Relaxed point defects in ZnN6 (P21/c)

Each is one defect in a periodic cell, named by the atoms that it adds and removes. Nearby atoms may have rearranged, and its site needn't be the most stable one. Unless it was free, the lattice is the bulk crystal's, which may come from another functional.

K in place of one Zn atom (KN96Zn15, charge -1), loosely relaxed in r2SCAN+rVV10:
112
Lattice="-6.1083 0 6.7497 -7.6254 0 -6.8129 0 -16.0526 0" pbc="T T T"
K -7.9 -14.398 -5.986
N -7.32 -3.949 -6.036
N -7.513 -0.957 -5.493
N -7.236 -4.814 -5.29
N -5.593 -12.413 -4.794
N -5.664 -8.563 -4.687
N -9.039 -8.537 -4.727
N -7.176 -5.752 -4.51
N -7.041 -1.3 -4.455
N -9.067 -11.515 -4.176
Zn -8.908 -6.613 -4.067
Zn -5.458 -6.634 -4.076
N -5.699 -11.536 -4.043
N -10.095 -1.49 -3.609
N -6.593 -1.594 -3.421
N -7.847 -14.383 -3.15
N -4.386 -14.532 -3.146
Zn -9.068 -9.564 -2.998
Zn -5.651 -9.521 -2.911
N -8.719 -4.268 -2.373
N -10.807 -10.18 -2.256
N -8.978 -7.511 -2.287
N -5.455 -7.488 -2.272
N -5.055 -4.265 -2.335
N -10.841 -14.982 -2.235
N -7.426 -14.865 -2.192
N -3.948 -14.936 -2.165
N -3.921 -10.167 -2.216
N -7.375 -10.101 -2.137
N -11.908 -3.297 -1.846
N -8.611 -3.283 -1.792
N -4.955 -3.278 -1.758
N -10.714 -11.285 -1.745
N -3.942 -11.254 -1.662
N -7.313 -11.162 -1.531
N -10.57 -12.316 -1.268
N -11.91 -6.854 -1.252
N -10.408 -15.42 -1.192
N -6.978 -15.383 -1.194
N -8.512 -7.125 -1.241
N -4.996 -7.068 -1.235
N -1.573 -6.831 -1.246
N -11.844 -2.286 -1.166
N -8.497 -2.24 -1.171
N -3.479 -15.362 -1.128
N -3.983 -12.271 -1.137
N -1.592 -2.267 -1.125
N -4.92 -2.229 -1.137
Zn -6.713 -1.319 -1.076
N -7.23 -12.134 -0.931
Zn -10.185 -1.33 -0.671
Zn -3.245 -1.277 -0.662
N -11.47 -6.387 -0.298
N -1.186 -6.348 -0.277
N -8.075 -6.767 -0.236
N -4.561 -6.675 -0.243
N -12.665 -9.502 0.09
N -2.278 -9.48 0.102
N -5.722 -9.705 0.319
N -9.272 -9.811 0.356
N -6.589 -4.112 0.493
Zn -10.333 -14.578 0.642
Zn -3.596 -14.558 0.732
Zn -6.974 -14.925 0.89
N -12.229 -9.032 1.046
N -9.987 -3.736 1.026
N -6.682 -0.832 0.968
N -8.582 -13.816 1.111
N -1.859 -9.004 1.062
N -3.167 -3.73 1.054
N -5.368 -13.83 1.193
N -11.686 -13.309 1.17
N -2.476 -13.014 1.151
N -10.206 -0.513 1.177
N -3.099 -0.431 1.189
N -8.82 -9.258 1.256
N -5.302 -9.187 1.253
N -6.488 -4.926 1.293
N -9.905 -4.733 1.587
N -3.069 -4.721 1.623
N -8.503 -12.865 1.865
N -5.268 -12.838 1.89
N -1.997 -12.262 1.934
N -6.257 -1.437 1.929
N -6.415 -5.803 2.141
N -8.339 -8.688 2.214
N -4.846 -8.651 2.243
N -9.844 -5.795 2.185
N -2.993 -5.777 2.229
N -9.737 -0.992 2.189
N -2.784 -0.968 2.231
N -5.095 -11.905 2.535
Zn -8.121 -6.716 2.547
N -8.413 -11.965 2.572
Zn -4.711 -6.679 2.631
N -5.859 -2.013 2.842
N -9.297 -1.451 3.146
N -7.147 -15.058 3.338
N -3.626 -14.57 3.587
Zn -8.31 -9.327 4.151
Zn -4.896 -9.324 4.161
N -7.92 -4.135 4.188
N -6.591 -15.428 4.29
N -4.387 -4.24 4.325
N -6.603 -10.256 4.491
N -8.095 -7.346 4.489
N -4.76 -7.34 4.558
N -7.806 -3.235 4.889
N -6.564 -11.329 5.064
N -6.018 -15.748 5.289
N -6.511 -12.345 5.595
Zn -5.953 -1.484 6.174

K in place of one Zn atom (KN96Zn15, atomic moments summing to 0.7 μB), loosely relaxed in r2SCAN+rVV10:
112
Lattice="-6.1083 0 6.7497 -7.6254 0 -6.8129 0 -16.0526 0" pbc="T T T"
K -7.925 -14.381 -5.995
N -7.316 -3.921 -6.017
N -7.469 -0.933 -5.489
N -7.237 -4.797 -5.283
N -5.576 -12.437 -4.817
N -5.678 -8.564 -4.663
N -9.049 -8.539 -4.724
N -7.178 -5.745 -4.516
N -7.019 -1.292 -4.447
N -9.092 -11.522 -4.173
N -5.688 -11.569 -4.057
Zn -8.909 -6.604 -4.071
Zn -5.453 -6.613 -4.084
N -10.1 -1.494 -3.606
N -6.586 -1.598 -3.411
N -4.387 -14.539 -3.152
N -7.845 -14.366 -3.16
Zn -9.061 -9.518 -2.972
Zn -5.653 -9.428 -2.847
N -8.72 -4.291 -2.363
N -10.802 -10.198 -2.266
N -8.965 -7.506 -2.285
N -5.443 -7.448 -2.263
N -5.042 -4.256 -2.346
N -10.854 -14.986 -2.243
N -7.439 -14.859 -2.202
N -3.952 -14.94 -2.168
N -3.929 -10.171 -2.235
N -7.368 -10.119 -2.153
N -11.916 -3.309 -1.851
N -8.608 -3.303 -1.79
N -4.948 -3.274 -1.761
N -10.7 -11.297 -1.744
N -3.962 -11.253 -1.67
N -7.303 -11.173 -1.538
N -10.546 -12.325 -1.261
N -10.435 -15.439 -1.2
N -7.005 -15.389 -1.204
N -8.508 -7.121 -1.233
N -4.989 -7.028 -1.223
N -11.909 -6.863 -1.245
N -1.572 -6.817 -1.241
N -11.851 -2.297 -1.171
N -8.495 -2.254 -1.177
N -3.486 -15.365 -1.13
N -4.014 -12.267 -1.141
N -1.592 -2.266 -1.13
N -4.921 -2.227 -1.133
Zn -6.717 -1.332 -1.083
N -7.217 -12.142 -0.933
Zn -10.186 -1.353 -0.684
Zn -3.248 -1.286 -0.653
N -11.481 -6.388 -0.289
N -1.193 -6.323 -0.274
N -8.081 -6.762 -0.226
N -4.562 -6.637 -0.228
N -12.632 -9.528 0.105
N -2.275 -9.472 0.095
N -5.707 -9.699 0.304
N -9.257 -9.82 0.36
N -6.59 -4.099 0.509
Zn -10.318 -14.617 0.632
Zn -3.607 -14.569 0.731
Zn -6.976 -14.928 0.85
N -9.979 -3.722 1.022
N -3.155 -3.728 1.043
N -6.67 -0.824 0.967
N -8.586 -13.819 1.1
N -11.659 -13.321 1.131
N -2.49 -13.01 1.134
N -12.219 -9.05 1.067
N -1.862 -9.003 1.061
N -5.376 -13.839 1.194
N -5.297 -9.182 1.244
N -10.18 -0.524 1.166
N -3.073 -0.425 1.187
N -8.818 -9.261 1.264
N -6.489 -4.921 1.301
N -9.898 -4.721 1.579
N -3.064 -4.717 1.617
N -8.516 -12.875 1.867
N -5.293 -12.846 1.894
N -2.019 -12.264 1.929
N -6.254 -1.43 1.932
N -6.415 -5.806 2.14
N -8.351 -8.686 2.225
N -4.852 -8.649 2.24
N -9.838 -5.784 2.175
N -2.993 -5.771 2.228
N -9.717 -0.995 2.186
N -2.774 -0.967 2.232
N -5.139 -11.915 2.546
N -8.434 -11.983 2.583
Zn -8.125 -6.709 2.556
Zn -4.709 -6.671 2.638
N -5.865 -2.009 2.847
N -9.286 -1.449 3.149
N -7.159 -15.064 3.338
N -3.626 -14.56 3.58
Zn -8.312 -9.31 4.168
Zn -4.899 -9.327 4.152
N -7.916 -4.137 4.185
N -6.602 -15.446 4.286
N -4.395 -4.252 4.32
N -6.607 -10.257 4.5
N -8.085 -7.341 4.495
N -4.745 -7.354 4.56
N -7.802 -3.237 4.885
N -6.57 -11.33 5.074
N -6.032 -15.779 5.282
N -6.523 -12.346 5.603
Zn -5.958 -1.521 6.197
